Relaxed structures: Fm-3m TiN(100) on I4/mmm Pr2O2Te(103)

12 cells of TiN(100) on 3 of Pr2O2Te(103), with [051] along [3-3-1]; the film is strained by +2.2% and −0.7% in the plane and −0.1% along its normal. The learned potential PET-MAD placed the film on the substrate, for up to three pairs of terminations. DFT then relaxed up to 6 Å on each side of the interface, with the rest of the substrate held and the rest of the film rigid, and the same atoms of each slab alone.

The interface (72 N, 42 O, 42 Pr, 21 Te and 72 Ti atoms), relaxed in r2SCAN+rVV10:
249
Lattice="-6.1176 -8.9149 0 6.1176 -8.9149 0 0 0 46.08" pbc="T T F"
O -2.038 -13.821 6.992
O 2.041 -13.821 6.992
O 0.002 -4.906 6.992
Pr -0.005 -12.95 7.703
Te -2.046 -9.979 7.675
Te 2.033 -9.979 7.675
Pr -4.081 -7.173 7.685
Pr -0.002 -7.173 7.685
Pr 4.076 -7.173 7.685
Pr -2.044 -4.035 7.703
Pr 2.034 -4.035 7.703
Te -0.006 -1.065 7.675
O -0.001 -15.18 8.439
O -2.04 -6.265 8.439
O 2.039 -6.265 8.439
O -4.078 -7.605 9.952
O 0.001 -7.605 9.952
O 4.079 -7.605 9.952
Te -2.039 -12.779 10.64
Te 2.039 -12.779 10.64
Pr -4.081 -9.913 10.569
Pr -0.002 -9.913 10.569
Pr 4.076 -9.913 10.569
Te 0 -3.864 10.64
Pr -0.001 -15.664 10.795
Pr -2.04 -6.749 10.795
Pr 2.038 -6.749 10.795
O -2.039 -9.01 11.425
O 2.039 -9.01 11.425
O 0 -0.095 11.425
O -4.078 -10.393 12.925
O 0 -10.393 12.925
O 4.078 -10.393 12.925
Pr 0 -12.651 13.598
Pr -2.039 -3.736 13.598
Pr 2.039 -3.736 13.598
Pr -2.039 -9.534 13.736
Pr 2.039 -9.534 13.736
Te -4.078 -6.635 13.667
Te 0 -6.635 13.667
Te 4.078 -6.635 13.667
Pr 0 -0.619 13.736
O -2.039 -11.792 14.408
O 2.039 -11.792 14.408
O 0 -2.877 14.408
O 0 -13.191 15.892
O -2.039 -4.277 15.892
O 2.039 -4.277 15.892
Pr 0 -15.45 16.564
Te -4.078 -9.434 16.633
Te 0 -9.434 16.633
Te 4.078 -9.434 16.633
Pr -2.039 -6.535 16.564
Pr 2.039 -6.535 16.564
Pr -2.039 -12.332 16.702
Pr 2.039 -12.332 16.702
Pr 0 -3.417 16.702
O -2.039 -14.591 17.375
O 2.039 -14.591 17.375
O 0 -5.676 17.375
O 0 -15.99 18.858
O -2.039 -7.075 18.858
O 2.039 -7.075 18.858
Pr -2.039 -9.334 19.531
Pr 2.039 -9.334 19.531
Pr 0 -0.419 19.531
Te 0 -12.232 19.6
Te -2.039 -3.317 19.6
Te 2.039 -3.317 19.6
Pr -4.078 -6.216 19.669
Pr 0 -6.216 19.669
Pr 4.078 -6.216 19.669
O -4.078 -8.475 20.342
O 0 -8.475 20.342
O 4.078 -8.475 20.342
O -2.039 -9.893 21.82
O 2.039 -9.893 21.82
O 0 -1.004 21.814
Pr -2.038 -12.158 22.48
Pr 2.037 -12.158 22.48
Pr -0.001 -3.265 22.493
Te -0.001 -15.051 22.596
Pr -4.082 -9.045 22.649
Pr 0 -9.002 22.64
Pr 4.081 -9.046 22.649
Te -2.029 -6.123 22.622
Te 2.028 -6.123 22.622
O -4.089 -11.331 23.299
O -0.001 -11.273 23.281
O 4.088 -11.332 23.299
O -1.999 -12.707 24.775
O 1.997 -12.707 24.775
O 0 -3.888 24.861
Pr -0.001 -11.778 25.543
Te -2.128 -8.914 25.489
Te 2.127 -8.915 25.489
Pr -4.167 -6.088 25.525
Pr 4.165 -6.088 25.525
Te -0.001 -0.084 25.473
Pr -4.056 -11.893 25.583
Pr 4.055 -11.894 25.584
Pr 0 -6.076 25.589
O -0.002 -14 26.327
O -2.232 -5.194 26.315
O 2.23 -5.192 26.316
N -1.61 -15.399 28.28
N 1.6 -15.399 28.281
Ti -0.005 -13.871 28.347
N -1.529 -12.366 28.341
N 1.519 -12.366 28.341
Ti -2.92 -4.997 28.431
Ti 2.909 -4.997 28.429
N -1.518 -3.437 28.396
N 1.508 -3.437 28.396
Ti -0.005 -16.936 28.473
N -4.559 -9.443 28.49
N 4.549 -9.442 28.49
N -1.462 -6.494 28.502
N 1.451 -6.494 28.5
Ti -3.019 -10.875 28.638
Ti 3.009 -10.875 28.637
N -1.496 -9.45 28.575
N 1.484 -9.45 28.574
Ti -2.994 -7.993 28.555
Ti 2.983 -7.993 28.554
Ti -0.005 -1.978 28.601
Ti -0.006 -10.878 28.693
Ti -0.006 -7.977 28.671
Ti -0.006 -4.949 28.662
N -0.005 -16.846 30.508
Ti -1.538 -15.361 30.489
Ti 1.527 -15.361 30.489
N -0.005 -13.91 30.479
N -3.06 -4.984 30.517
N 3.049 -4.984 30.516
Ti -1.543 -12.471 30.553
Ti 1.532 -12.47 30.553
N -3.061 -10.928 30.588
N -0.005 -10.943 30.611
N 3.05 -10.928 30.587
Ti -4.596 -9.404 30.589
Ti 4.585 -9.404 30.589
N -3.068 -7.94 30.558
N -0.005 -7.947 30.617
N 3.057 -7.94 30.558
Ti -1.56 -6.451 30.608
Ti 1.549 -6.451 30.607
N -0.005 -4.968 30.593
Ti -1.56 -3.482 30.582
Ti 1.549 -3.482 30.582
N -0.005 -1.998 30.569
Ti -1.555 -9.438 30.655
Ti 1.545 -9.438 30.655
Ti -0.005 -16.858 32.62
Ti -0.005 -13.901 32.62
Ti -3.071 -7.947 32.647
Ti 3.06 -7.947 32.647
Ti -3.074 -4.981 32.635
Ti 3.064 -4.981 32.634
N -1.533 -15.378 32.655
N 1.523 -15.378 32.655
N -1.535 -12.419 32.675
N 1.524 -12.419 32.675
Ti -3.063 -10.928 32.656
Ti -0.005 -10.938 32.667
Ti 3.053 -10.928 32.656
N -4.594 -9.434 32.694
N -1.535 -9.441 32.725
N 1.525 -9.441 32.725
N 4.583 -9.434 32.694
Ti -0.005 -7.959 32.682
N -1.536 -6.463 32.702
N 1.525 -6.463 32.701
Ti -0.005 -4.975 32.656
N -1.537 -3.495 32.693
N 1.526 -3.495 32.693
Ti -0.005 -2.003 32.653
N -0.004 -16.869 34.757
Ti -1.536 -15.383 34.785
Ti 1.523 -15.383 34.785
N -0.004 -13.898 34.757
Ti -1.536 -12.411 34.785
Ti 1.523 -12.411 34.785
N -3.062 -10.926 34.757
N -0.004 -10.926 34.757
N 3.055 -10.926 34.757
Ti -4.595 -9.439 34.785
Ti -1.536 -9.439 34.785
Ti 1.523 -9.439 34.785
Ti 4.582 -9.439 34.785
N -3.062 -7.955 34.757
N -0.004 -7.955 34.757
N 3.055 -7.955 34.757
Ti -1.536 -6.468 34.785
Ti 1.523 -6.468 34.785
N -3.062 -4.983 34.757
N -0.004 -4.983 34.757
N 3.055 -4.983 34.757
Ti -1.536 -3.496 34.785
Ti 1.523 -3.496 34.785
N -0.004 -2.011 34.757
Ti -0.005 -16.87 36.861
N -1.533 -15.384 36.88
N 1.526 -15.384 36.88
Ti -0.005 -13.898 36.861
N -1.533 -12.412 36.88
N 1.526 -12.412 36.88
Ti -3.064 -10.927 36.861
Ti -0.005 -10.927 36.861
Ti 3.054 -10.927 36.861
N -4.591 -9.441 36.88
N -1.533 -9.441 36.88
N 1.526 -9.441 36.88
N 4.585 -9.441 36.88
Ti -3.064 -7.955 36.861
Ti -0.005 -7.955 36.861
Ti 3.054 -7.955 36.861
N -1.533 -6.469 36.88
N 1.526 -6.469 36.88
Ti -3.064 -4.984 36.861
Ti -0.005 -4.984 36.861
Ti 3.054 -4.984 36.861
N -1.533 -3.497 36.88
N 1.526 -3.497 36.88
Ti -0.005 -2.012 36.861
Ti -1.533 -15.385 38.854
Ti 1.526 -15.385 38.854
Ti -1.532 -12.413 38.854
Ti 1.526 -12.413 38.854
Ti -4.591 -9.441 38.854
Ti -1.533 -9.441 38.854
Ti 1.526 -9.441 38.854
Ti 4.585 -9.441 38.854
Ti -1.532 -6.47 38.854
Ti 1.526 -6.47 38.854
Ti -1.533 -3.498 38.854
Ti 1.526 -3.498 38.854
N -0.001 -16.869 39.028
N -0.001 -13.897 39.028
N -3.06 -10.925 39.028
N -0.001 -10.925 39.028
N 3.058 -10.925 39.028
N -3.06 -7.954 39.028
N -0.001 -7.954 39.028
N 3.058 -7.954 39.028
N -3.06 -4.982 39.028
N -0.001 -4.982 39.028
N 3.058 -4.982 39.028
N -0.001 -2.01 39.028

The strained slab of Fm-3m TiN(100) alone (72 N and 72 Ti atoms), relaxed in r2SCAN+rVV10:
144
Lattice="-6.1176 -8.9149 0 6.1176 -8.9149 0 0 0 24" pbc="T T F"
N -1.535 -15.435 6.709
N 1.524 -15.435 6.709
N -1.535 -12.463 6.709
N 1.524 -12.463 6.709
N -4.594 -9.491 6.709
N -1.535 -9.491 6.709
N 1.524 -9.491 6.709
N 4.582 -9.492 6.709
N -1.535 -6.52 6.709
N 1.524 -6.52 6.709
N -1.535 -3.548 6.709
N 1.524 -3.548 6.709
Ti -0.005 -16.921 6.874
Ti -0.006 -13.949 6.874
Ti -3.065 -10.977 6.874
Ti -0.006 -10.977 6.874
Ti 3.053 -10.977 6.874
Ti -3.064 -8.006 6.874
Ti -0.006 -8.006 6.874
Ti 3.053 -8.005 6.874
Ti -3.064 -5.034 6.874
Ti -0.006 -5.034 6.874
Ti 3.053 -5.034 6.874
Ti -0.006 -2.062 6.874
N -0.006 -16.92 8.841
N -0.006 -13.949 8.841
N -3.065 -10.977 8.841
N -0.006 -10.977 8.841
N 3.053 -10.977 8.841
N -3.064 -8.005 8.841
N -0.006 -8.005 8.841
N 3.053 -8.005 8.841
N -3.065 -5.034 8.841
N -0.006 -5.034 8.841
N 3.053 -5.034 8.841
N -0.006 -2.062 8.841
Ti -1.535 -15.434 8.877
Ti 1.524 -15.434 8.877
Ti -1.535 -12.463 8.877
Ti 1.524 -12.463 8.877
Ti -4.594 -9.491 8.877
Ti -1.535 -9.491 8.877
Ti 1.524 -9.491 8.877
Ti 4.582 -9.491 8.877
Ti -1.535 -6.519 8.877
Ti 1.524 -6.519 8.877
Ti -1.535 -3.548 8.877
Ti 1.524 -3.548 8.877
Ti -0.006 -16.92 10.925
Ti -0.006 -13.949 10.925
Ti -3.065 -10.977 10.926
Ti -0.006 -10.977 10.925
Ti 3.053 -10.976 10.926
Ti -3.064 -8.006 10.925
Ti -0.006 -8.006 10.925
Ti 3.054 -8.006 10.926
Ti -3.064 -5.034 10.926
Ti -0.006 -5.034 10.925
Ti 3.053 -5.034 10.926
Ti -0.006 -2.062 10.925
N -1.535 -15.434 10.979
N 1.524 -15.434 10.979
N -1.535 -12.463 10.979
N 1.524 -12.463 10.979
N -4.594 -9.491 10.979
N -1.535 -9.491 10.979
N 1.524 -9.491 10.979
N 4.583 -9.491 10.979
N -1.535 -6.52 10.979
N 1.524 -6.52 10.979
N -1.535 -3.548 10.979
N 1.524 -3.548 10.979
N -0.004 -16.92 13.041
N -0.004 -13.949 13.041
N -3.063 -10.977 13.041
N -0.004 -10.977 13.041
N 3.054 -10.977 13.041
N -3.063 -8.005 13.041
N -0.004 -8.005 13.041
N 3.055 -8.005 13.041
N -3.063 -5.034 13.041
N -0.004 -5.034 13.041
N 3.055 -5.034 13.041
N -0.004 -2.062 13.041
Ti -1.536 -15.433 13.069
Ti 1.522 -15.434 13.069
Ti -1.536 -12.462 13.069
Ti 1.522 -12.462 13.069
Ti -4.595 -9.49 13.069
Ti -1.536 -9.49 13.069
Ti 1.522 -9.49 13.069
Ti 4.581 -9.49 13.069
Ti -1.536 -6.519 13.069
Ti 1.522 -6.519 13.069
Ti -1.536 -3.547 13.069
Ti 1.522 -3.547 13.069
Ti -0.006 -16.921 15.145
Ti -0.006 -13.949 15.145
Ti -3.065 -10.978 15.145
Ti -0.006 -10.978 15.145
Ti 3.053 -10.978 15.145
Ti -3.065 -8.006 15.145
Ti -0.006 -8.006 15.145
Ti 3.053 -8.006 15.145
Ti -3.065 -5.034 15.145
Ti -0.006 -5.034 15.145
Ti 3.053 -5.034 15.145
Ti -0.006 -2.063 15.145
N -1.533 -15.435 15.165
N 1.526 -15.435 15.165
N -1.533 -12.463 15.165
N 1.526 -12.463 15.165
N -4.592 -9.492 15.165
N -1.533 -9.492 15.165
N 1.526 -9.492 15.165
N 4.584 -9.492 15.165
N -1.533 -6.52 15.165
N 1.526 -6.52 15.165
N -1.533 -3.548 15.165
N 1.526 -3.548 15.165
Ti -1.533 -15.435 17.138
Ti 1.526 -15.435 17.138
Ti -1.533 -12.464 17.138
Ti 1.526 -12.464 17.138
Ti -4.592 -9.492 17.138
Ti -1.533 -9.492 17.138
Ti 1.526 -9.492 17.138
Ti 4.585 -9.492 17.138
Ti -1.533 -6.521 17.138
Ti 1.526 -6.521 17.138
Ti -1.533 -3.549 17.138
Ti 1.526 -3.549 17.138
N -0.002 -16.919 17.312
N -0.002 -13.948 17.312
N -3.061 -10.976 17.312
N -0.002 -10.976 17.312
N 3.057 -10.976 17.312
N -3.061 -8.005 17.312
N -0.002 -8.005 17.312
N 3.057 -8.005 17.312
N -3.061 -5.033 17.312
N -0.002 -5.033 17.312
N 3.057 -5.033 17.312
N -0.002 -2.061 17.312
